Relaxed crystal structures

In23MoAs8Te24 (Cm), relaxed in r2SCAN+rVV10:
{"group": "Cm", "cell": {"a": 15.188, "b": 17.329, "c": 14.444, "beta": 99.63}, "sites": [["Mo", "2a", 0.0022, 0, -0.0178], ["In", "4b", 0.0006, 0.2476, -0.0001], ["In", "2a", 0.0006, 0.5, -0.0001], ["In", "4b", -0.0003, 0.125, 0.5002], ["In", "4b", 0.0001, 0.3751, 0.5003], ["In", "2a", 0.3872, 0, 0.2429], ["In", "4b", 0.3855, 0.25, 0.243], ["In", "2a", 0.3838, 0.5, 0.2403], ["In", "4b", 0.3876, 0.1253, 0.7433], ["In", "4b", 0.3881, 0.3753, 0.7441], ["In", "2a", 0.2608, 0, 0.4955], ["In", "4b", 0.2598, 0.25, 0.4939], ["In", "2a", 0.2608, 0.5, 0.4929], ["In", "4b", 0.2614, 0.126, 0.9936], ["In", "4b", 0.2597, 0.3752, 0.9932], ["As", "2a", 0.4119, 0, 0.4296], ["As", "4b", 0.4116, 0.2498, 0.4297], ["As", "2a", 0.4126, 0.5, 0.4277], ["As", "4b", 0.4137, 0.1264, 0.9304], ["As", "4b", 0.4137, 0.3804, 0.9323], ["Te", "2a", 0.0395, 0, 0.1626], ["Te", "4b", 0.0497, 0.245, 0.1912], ["Te", "2a", 0.0511, 0.5, 0.1906], ["Te", "4b", 0.0517, 0.1248, 0.6904], ["Te", "4b", 0.0514, 0.375, 0.6907], ["Te", "2a", 0.2678, 0, 0.6908], ["Te", "4b", 0.2678, 0.2503, 0.6898], ["Te", "2a", 0.2682, 0.5, 0.6884], ["Te", "4b", 0.2673, 0.1246, 0.1891], ["Te", "4b", 0.2652, 0.3744, 0.1889], ["Te", "2a", 0.1596, 0, 0.9117], ["Te", "4b", 0.1554, 0.2494, 0.9107], ["Te", "2a", 0.1553, 0.5, 0.9106], ["Te", "4b", 0.1555, 0.1242, 0.4116], ["Te", "4b", 0.1555, 0.3749, 0.4111]]}

In23TcAs7Te24Se (Cm), relaxed in r2SCAN+rVV10:
{"group": "Cm", "cell": {"a": 15.155, "b": 17.35, "c": 14.46, "beta": 99.55}, "sites": [["Tc", "2a", 0.2592, 0, 0.4943], ["Se", "2a", 0.4121, 0, 0.4288], ["In", "2a", 0.0002, 0, 0.0007], ["In", "4b", -0.0004, 0.2502, 0], ["In", "2a", -0.0006, 0.5, -0.0006], ["In", "4b", 0.0016, 0.1248, 0.5001], ["In", "4b", 0.003, 0.3701, 0.5009], ["In", "2a", 0.388, 0, 0.2372], ["In", "4b", 0.3884, 0.2502, 0.2426], ["In", "2a", 0.388, 0.5, 0.2437], ["In", "4b", 0.3836, 0.1231, 0.7413], ["In", "4b", 0.3872, 0.3745, 0.7425], ["In", "4b", 0.2578, 0.2473, 0.4942], ["In", "2a", 0.2603, 0.5, 0.4953], ["In", "4b", 0.2602, 0.1245, 0.9944], ["In", "4b", 0.2607, 0.3748, 0.9943], ["As", "4b", 0.4101, 0.2507, 0.4291], ["As", "2a", 0.4119, 0.5, 0.4302], ["As", "4b", 0.4118, 0.125, 0.9289], ["As", "4b", 0.4123, 0.3751, 0.9294], ["Te", "2a", 0.052, 0, 0.1909], ["Te", "4b", 0.0524, 0.2495, 0.19], ["Te", "2a", 0.0535, 0.5, 0.1901], ["Te", "4b", 0.0515, 0.1253, 0.6907], ["Te", "4b", 0.0493, 0.3775, 0.6902], ["Te", "2a", 0.2657, 0, 0.6855], ["Te", "4b", 0.2668, 0.2504, 0.6897], ["Te", "2a", 0.2677, 0.5, 0.6902], ["Te", "4b", 0.268, 0.1249, 0.191], ["Te", "4b", 0.2682, 0.3749, 0.1898], ["Te", "2a", 0.1556, 0, 0.9115], ["Te", "4b", 0.1562, 0.2499, 0.9122], ["Te", "2a", 0.1563, 0.5, 0.9124], ["Te", "4b", 0.1567, 0.1224, 0.4127], ["Te", "4b", 0.1565, 0.3751, 0.411]]}

In23MoAs7Te24Se (Cm), relaxed in r2SCAN+rVV10:
{"group": "Cm", "cell": {"a": 15.095, "b": 17.425, "c": 14.481, "beta": 100.3}, "sites": [["Mo", "2a", 0.2731, 0, 0.5055], ["Se", "2a", 0.413, 0, 0.4215], ["In", "2a", 0.0005, 0, 0.0049], ["In", "4b", -0.0007, 0.2506, 0.0001], ["In", "2a", -0.0019, 0.5, -0.0051], ["In", "4b", 0.0078, 0.1245, 0.5018], ["In", "4b", 0.0027, 0.3705, 0.4991], ["In", "2a", 0.3884, 0, 0.2305], ["In", "4b", 0.3891, 0.251, 0.2423], ["In", "2a", 0.3895, 0.5, 0.2458], ["In", "4b", 0.3753, 0.1228, 0.7383], ["In", "4b", 0.3862, 0.3755, 0.7448], ["In", "4b", 0.262, 0.2519, 0.4943], ["In", "2a", 0.2635, 0.5, 0.4953], ["In", "4b", 0.2592, 0.1253, 0.9937], ["In", "4b", 0.2599, 0.3753, 0.9945], ["As", "4b", 0.4138, 0.2527, 0.4288], ["As", "2a", 0.4164, 0.5, 0.4324], ["As", "4b", 0.4098, 0.1255, 0.9268], ["As", "4b", 0.4123, 0.3756, 0.9316], ["Te", "2a", 0.0543, 0, 0.1951], ["Te", "4b", 0.0538, 0.2497, 0.191], ["Te", "2a", 0.0546, 0.5, 0.1857], ["Te", "4b", 0.0509, 0.1272, 0.6937], ["Te", "4b", 0.0425, 0.3794, 0.6894], ["Te", "2a", 0.2516, 0, 0.6882], ["Te", "4b", 0.2636, 0.2535, 0.6884], ["Te", "2a", 0.266, 0.5, 0.6892], ["Te", "4b", 0.2683, 0.1256, 0.1901], ["Te", "4b", 0.2686, 0.3756, 0.19], ["Te", "2a", 0.1536, 0, 0.9138], ["Te", "4b", 0.1548, 0.2508, 0.9115], ["Te", "2a", 0.1556, 0.5, 0.91], ["Te", "4b", 0.1683, 0.1204, 0.4229], ["Te", "4b", 0.1566, 0.3768, 0.4101]]}

In3AsTe3 (Cm), relaxed in r2SCANh:
{"group": "Cm", "cell": {"a": 14.554, "b": 4.362, "c": 7.631, "beta": 99.23}, "sites": [["In", "2a", 0, 0, 0], ["In", "2a", 0.2436, 0, 0.7761], ["In", "2a", 0.4954, 0, 0.5246], ["As", "2a", 0.4294, 0, 0.8264], ["Te", "2a", 0.1886, 0, 0.0995], ["Te", "2a", 0.6896, 0, 0.5418], ["Te", "2a", 0.9161, 0, 0.3171]]}

In23RuAs7Te24Se (Cm), relaxed in r2SCAN+rVV10:
{"group": "Cm", "cell": {"a": 15.112, "b": 17.397, "c": 14.4, "beta": 100.07}, "sites": [["Ru", "2a", 0.2627, 0, 0.4934], ["Se", "2a", 0.4071, 0, 0.4299], ["In", "2a", 0.0017, 0, 0.0007], ["In", "4b", -0.0001, 0.2504, -0.0006], ["In", "2a", -0.0018, 0.5, -0.0031], ["In", "4b", 0.0064, 0.1246, 0.5006], ["In", "4b", 0.0019, 0.3719, 0.4998], ["In", "2a", 0.3879, 0, 0.238], ["In", "4b", 0.389, 0.2506, 0.2428], ["In", "2a", 0.3904, 0.5, 0.2443], ["In", "4b", 0.3773, 0.1227, 0.7372], ["In", "4b", 0.3864, 0.375, 0.7428], ["In", "4b", 0.2601, 0.251, 0.4927], ["In", "2a", 0.2622, 0.5, 0.4939], ["In", "4b", 0.2599, 0.1249, 0.9944], ["In", "4b", 0.2604, 0.3753, 0.9943], ["As", "4b", 0.4133, 0.2518, 0.4297], ["As", "2a", 0.4154, 0.5, 0.4315], ["As", "4b", 0.4102, 0.1251, 0.9267], ["As", "4b", 0.4125, 0.3754, 0.9304], ["Te", "2a", 0.0549, 0, 0.1921], ["Te", "4b", 0.0538, 0.2496, 0.1914], ["Te", "2a", 0.053, 0.5, 0.1889], ["Te", "4b", 0.0516, 0.1263, 0.6933], ["Te", "4b", 0.0453, 0.3781, 0.6909], ["Te", "2a", 0.2569, 0, 0.6699], ["Te", "4b", 0.2642, 0.2528, 0.6882], ["Te", "2a", 0.2666, 0.5, 0.6891], ["Te", "4b", 0.268, 0.1254, 0.1915], ["Te", "4b", 0.2692, 0.3756, 0.1904], ["Te", "2a", 0.1566, 0, 0.9093], ["Te", "4b", 0.1559, 0.2504, 0.9113], ["Te", "2a", 0.1555, 0.5, 0.9108], ["Te", "4b", 0.1678, 0.1175, 0.4232], ["Te", "4b", 0.1554, 0.3765, 0.4091]]}

In22TcSiAs8Te24 (Cm), relaxed in r2SCAN+rVV10:
{"group": "Cm", "cell": {"a": 15.164, "b": 17.297, "c": 14.395, "beta": 99.5}, "sites": [["Tc", "2a", 0.2589, 0, 0.4888], ["Si", "2a", 0.388, 0, 0.2481], ["In", "2a", 0.0002, 0, 0.0008], ["In", "4b", -0.0008, 0.2496, -0.0007], ["In", "2a", -0.0037, 0.5, 0.0012], ["In", "4b", 0.0027, 0.1251, 0.5014], ["In", "4b", -0.0009, 0.3776, 0.4918], ["In", "4b", 0.3917, 0.2505, 0.2471], ["In", "2a", 0.3885, 0.5, 0.246], ["In", "4b", 0.385, 0.1221, 0.7374], ["In", "4b", 0.3866, 0.3745, 0.7409], ["In", "4b", 0.2581, 0.2469, 0.4941], ["In", "2a", 0.2603, 0.5, 0.4957], ["In", "4b", 0.2625, 0.1224, 0.995], ["In", "4b", 0.2614, 0.3747, 0.9945], ["As", "2a", 0.4045, 0, 0.4158], ["As", "4b", 0.4118, 0.2503, 0.4321], ["As", "2a", 0.4129, 0.5, 0.4327], ["As", "4b", 0.4125, 0.1252, 0.9271], ["As", "4b", 0.4121, 0.3755, 0.9285], ["Te", "2a", 0.0519, 0, 0.1914], ["Te", "4b", 0.054, 0.25, 0.1895], ["Te", "2a", 0.0359, 0.5, 0.1978], ["Te", "4b", 0.0522, 0.125, 0.6927], ["Te", "4b", 0.0491, 0.3768, 0.6837], ["Te", "2a", 0.2655, 0, 0.6809], ["Te", "4b", 0.2669, 0.2496, 0.6902], ["Te", "2a", 0.2666, 0.5, 0.6915], ["Te", "4b", 0.2794, 0.115, 0.196], ["Te", "4b", 0.2688, 0.3738, 0.1902], ["Te", "2a", 0.1558, 0, 0.9106], ["Te", "4b", 0.1579, 0.2483, 0.9146], ["Te", "2a", 0.1541, 0.5, 0.9161], ["Te", "4b", 0.1554, 0.1231, 0.4115], ["Te", "4b", 0.1588, 0.3748, 0.4106]]}
